Relaxed surfaces of Ba2Ir3O10 (C2/m)

Miller indices refer to the conventional cell with roughly a = 18.5 Å, b = 6.1 Å, c = 7.7 Å, beta = 112.5°. A slab's termination, or an adsorbate's site, needn't be the most stable one. Unless it was free, the lattice is the bulk crystal's, which may come from another functional.

A (100) slab (8 Ba, 12 Ir and 40 O atoms), relaxed in RPBE:
60
Lattice="9.9755 0 0 -2.3398 9.7008 0 0 0 24.369" pbc="T T F"
O 1.553 3.419 7.913
O 5.37 8.271 7.912
O 8.883 2.569 8.202
O 2.725 7.419 8.202
Ba 3.893 4.633 8.757
Ba -2.265 9.483 8.757
Ir 0.274 3.437 9.158
Ir 4.091 8.287 9.158
O 2.59 0.081 9.725
O 4.379 2.368 9.748
O 6.408 4.932 9.725
O 8.196 7.218 9.748
O 5.383 0.014 9.783
O -0.775 4.864 9.782
Ba 7.065 2.235 10.32
Ba 0.907 7.085 10.32
O -0.078 1.975 10.351
O 1.801 4.416 10.351
O 3.74 6.825 10.351
O 5.619 9.267 10.351
Ir 3.838 0.911 10.802
Ir 7.656 5.762 10.802
O 2.436 2.064 11.737
O 4.279 4.528 11.743
O 6.254 6.914 11.737
O -1.879 9.378 11.743
O 5.25 1.343 12.187
Ir 0.498 1.642 12.186
Ir 2.415 4.078 12.186
O 7.543 4.257 12.186
O -0.907 6.194 12.187
Ir 4.316 6.492 12.186
Ir 6.233 8.928 12.186
O 1.385 9.107 12.187
O 8.573 1.144 12.629
O 0.453 3.625 12.635
O 2.415 5.995 12.629
O 4.271 8.476 12.635
Ir -0.996 4.719 13.571
Ir 2.822 9.569 13.571
O 0.957 1.16 14.021
O 2.889 3.56 14.021
O 4.775 6.011 14.021
O 6.706 8.41 14.021
Ba 5.691 3.317 14.053
Ba -0.467 8.167 14.053
O 6.451 0.735 14.625
O 3.928 1.159 14.594
O 8.465 3.31 14.647
O 0.293 5.586 14.624
O 7.746 6.01 14.593
O 2.308 8.161 14.647
Ir 2.294 1.845 15.215
Ir 6.112 6.696 15.215
Ba 8.767 0.794 15.616
Ba 2.609 5.645 15.616
O 1.769 0.315 16.172
O 5.587 5.165 16.171
O 1.977 3.085 16.46
O 5.796 7.935 16.46

A (100) slab with O added as an adsorbate (8 Ba, 12 Ir and 41 O atoms, net moment 0.2 μB), relaxed in RPBE with the first 34 atoms held:
61
Lattice="9.9755 0 0 -2.3398 9.7008 0 0 0 24.369" pbc="T T F"
O 1.536 3.407 6.653
O 5.353 8.258 6.653
O 8.865 2.562 6.964
O 2.708 7.412 6.964
Ba 3.91 4.629 7.501
Ba -2.248 9.48 7.501
Ir 0.275 3.412 7.911
Ir 4.093 8.263 7.911
O 2.615 0.023 8.411
O 4.375 2.321 8.432
O 6.433 4.873 8.411
O 8.193 7.171 8.432
O -0.729 4.832 8.638
O 3.089 9.682 8.638
O -0.109 1.958 9.119
Ba 7.071 2.209 9.07
O 1.825 4.398 9.086
O 3.708 6.808 9.118
Ba 0.914 7.059 9.07
O 5.642 9.249 9.086
Ir 3.83 0.89 9.503
Ir 7.648 5.74 9.503
O 2.411 2.035 10.402
O 4.284 4.482 10.446
O 6.228 6.886 10.401
O -1.874 9.332 10.446
Ir 0.517 1.578 10.935
Ir 2.413 4.018 10.91
O 7.512 4.294 10.919
Ir 4.335 6.429 10.934
Ir 6.231 8.868 10.91
O 1.354 9.144 10.919
O 5.168 1.397 10.953
O -0.989 6.247 10.953
O 8.603 1.081 11.382
O 0.467 3.552 11.375
O 2.44 5.926 11.394
O 4.296 8.4 11.366
Ir -1.061 4.75 12.313
Ir 2.78 9.608 12.324
O 1.093 1.044 12.707
O 2.853 3.446 12.744
O 4.899 5.933 12.721
O 6.728 8.307 12.718
Ba 5.659 3.322 12.82
Ba -0.476 8.2 12.773
O 6.48 0.711 13.271
O 8.381 3.277 13.286
O 0.242 5.611 13.281
O 2.248 8.143 13.299
O 4.009 1.073 13.546
O 7.673 5.806 13.601
Ir 2.347 1.989 14.007
Ir 6.129 6.855 14.046
Ba 8.884 0.92 14.282
Ba 2.642 5.737 14.313
O 1.653 0.699 15.099
O 1.515 3.421 15.202
O 5.289 5.671 15.159
O 6.277 8.167 15.269
O 2.918 3.178 15.539

A (100) slab with O2H added as an adsorbate (8 Ba, 1 H, 12 Ir and 42 O atoms, net moment 0.3 μB), relaxed in RPBE with the first 34 atoms held:
63
Lattice="9.9755 0 0 -2.3398 9.7008 0 0 0 24.369" pbc="T T F"
O 1.536 3.407 6.653
O 5.353 8.258 6.653
O 8.865 2.562 6.964
O 2.708 7.412 6.964
Ba 3.91 4.629 7.501
Ba -2.248 9.48 7.501
Ir 0.275 3.412 7.911
Ir 4.093 8.263 7.911
O 2.615 0.023 8.411
O 4.375 2.321 8.432
O 6.433 4.873 8.411
O 8.193 7.171 8.432
O -0.729 4.832 8.638
O 3.089 9.682 8.638
O -0.109 1.958 9.119
Ba 7.071 2.209 9.07
O 1.825 4.398 9.086
O 3.708 6.808 9.118
Ba 0.914 7.059 9.07
O 5.642 9.249 9.086
Ir 3.83 0.89 9.503
Ir 7.648 5.74 9.503
O 2.411 2.035 10.402
O 4.284 4.482 10.446
O 6.228 6.886 10.401
O -1.874 9.332 10.446
Ir 0.517 1.578 10.935
Ir 2.413 4.018 10.91
O 7.512 4.294 10.919
Ir 4.335 6.429 10.934
Ir 6.231 8.868 10.91
O 1.354 9.144 10.919
O 5.168 1.397 10.953
O -0.989 6.247 10.953
O 8.588 1.078 11.393
O 0.493 3.547 11.411
O 2.44 5.921 11.398
O 4.29 8.414 11.37
Ir -1.042 4.747 12.311
Ir 2.777 9.581 12.305
O 3.019 3.443 12.726
O 4.885 5.932 12.72
O 6.713 8.307 12.732
O 1.004 1.111 12.767
Ba 5.729 3.371 12.753
Ba -0.467 8.167 12.809
O 6.374 0.768 13.339
O 8.415 3.271 13.29
O 0.26 5.606 13.291
O 2.336 8.077 13.297
O 3.742 0.772 13.554
O 7.676 5.804 13.582
Ir 2.297 1.993 13.913
Ir 6.105 6.813 14.039
Ba 8.713 0.866 14.288
Ba 2.63 5.688 14.318
O 1.517 0.516 15.148
O 5.327 5.528 15.11
H 1.462 9.14 15.131
O 1.936 3.22 15.176
O 6.104 8.122 15.269
O 0.838 8.661 15.729
O 2.363 0.11 16.215

A (100) slab with O2H added as an adsorbate (8 Ba, 1 H, 12 Ir and 42 O atoms, net moment 2.4 μB), relaxed in RPBE with the first 34 atoms held:
63
Lattice="9.9755 0 0 -2.3398 9.7008 0 0 0 24.369" pbc="T T F"
O 1.536 3.407 6.653
O 5.353 8.258 6.653
O 8.865 2.562 6.964
O 2.708 7.412 6.964
Ba 3.91 4.629 7.501
Ba -2.248 9.48 7.501
Ir 0.275 3.412 7.911
Ir 4.093 8.263 7.911
O 2.615 0.023 8.411
O 4.375 2.321 8.432
O 6.433 4.873 8.411
O 8.193 7.171 8.432
O -0.729 4.832 8.638
O 3.089 9.682 8.638
O -0.109 1.958 9.119
Ba 7.071 2.209 9.07
O 1.825 4.398 9.086
O 3.708 6.808 9.118
Ba 0.914 7.059 9.07
O 5.642 9.249 9.086
Ir 3.83 0.89 9.503
Ir 7.648 5.74 9.503
O 2.411 2.035 10.402
O 4.284 4.482 10.446
O 6.228 6.886 10.401
O -1.874 9.332 10.446
Ir 0.517 1.578 10.935
Ir 2.413 4.018 10.91
O 7.512 4.294 10.919
Ir 4.335 6.429 10.934
Ir 6.231 8.868 10.91
O 1.354 9.144 10.919
O 5.168 1.397 10.953
O -0.989 6.247 10.953
O 8.6 1.068 11.398
O 0.475 3.56 11.374
O 2.43 5.928 11.391
O 4.311 8.402 11.408
Ir -1.043 4.729 12.316
Ir 2.783 9.603 12.312
O 1.07 1.081 12.719
O 2.897 3.457 12.731
Ba -0.416 8.228 12.747
O 6.841 8.268 12.717
Ba 5.706 3.336 12.838
O 4.801 5.975 12.763
O 6.425 0.763 13.299
O 8.482 3.211 13.266
O 0.211 5.626 13.333
O 2.271 8.126 13.293
O 7.539 5.586 13.546
O 3.868 0.958 13.582
Ir 6.124 6.801 13.883
Ir 2.293 1.961 14.036
Ba 8.803 0.823 14.331
Ba 2.578 5.713 14.31
O 1.528 0.663 15.103
O 5.312 5.316 15.098
O 5.855 8.02 15.18
O 2.286 3.264 15.273
H 5.789 5.299 15.944
O 7.73 2.219 16.987
O 7.473 3.361 17.409

A (100) slab (8 Ba, 12 Ir and 40 O atoms), relaxed in RPBE with the first 34 atoms held:
60
Lattice="9.9755 0 0 -2.3398 9.7008 0 0 0 24.369" pbc="T T F"
O 1.536 3.407 6.653
O 5.353 8.258 6.653
O 8.865 2.562 6.964
O 2.708 7.412 6.964
Ba 3.91 4.629 7.501
Ba -2.248 9.48 7.501
Ir 0.275 3.412 7.911
Ir 4.093 8.263 7.911
O 2.615 0.023 8.411
O 4.375 2.321 8.432
O 6.433 4.873 8.411
O 8.193 7.171 8.432
O -0.729 4.832 8.638
O 3.089 9.682 8.638
O -0.109 1.958 9.119
Ba 7.071 2.209 9.07
O 1.825 4.398 9.086
O 3.708 6.808 9.118
Ba 0.914 7.059 9.07
O 5.642 9.249 9.086
Ir 3.83 0.89 9.503
Ir 7.648 5.74 9.503
O 2.411 2.035 10.402
O 4.284 4.482 10.446
O 6.228 6.886 10.401
O -1.874 9.332 10.446
Ir 0.517 1.578 10.935
Ir 2.413 4.018 10.91
O 7.512 4.294 10.919
Ir 4.335 6.429 10.934
Ir 6.231 8.868 10.91
O 1.354 9.144 10.919
O 5.168 1.397 10.953
O -0.989 6.247 10.953
O 8.597 1.079 11.393
O 0.477 3.554 11.378
O 2.44 5.929 11.394
O 4.295 8.404 11.378
Ir -1.058 4.753 12.315
Ir 2.759 9.603 12.315
O 1.083 1.077 12.717
O 2.903 3.456 12.729
O 4.902 5.926 12.716
O 6.719 8.308 12.729
Ba 5.674 3.344 12.787
Ba -0.485 8.196 12.787
O 6.403 0.755 13.306
O 8.394 3.279 13.294
O 0.246 5.605 13.305
O 2.237 8.129 13.293
O 3.863 0.96 13.598
O 7.682 5.813 13.597
Ir 2.299 1.981 14.05
Ir 6.117 6.833 14.049
Ba 8.804 0.883 14.265
Ba 2.645 5.732 14.264
O 1.496 0.735 15.133
O 5.314 5.585 15.133
O 2.365 3.29 15.278
O 6.184 8.142 15.278
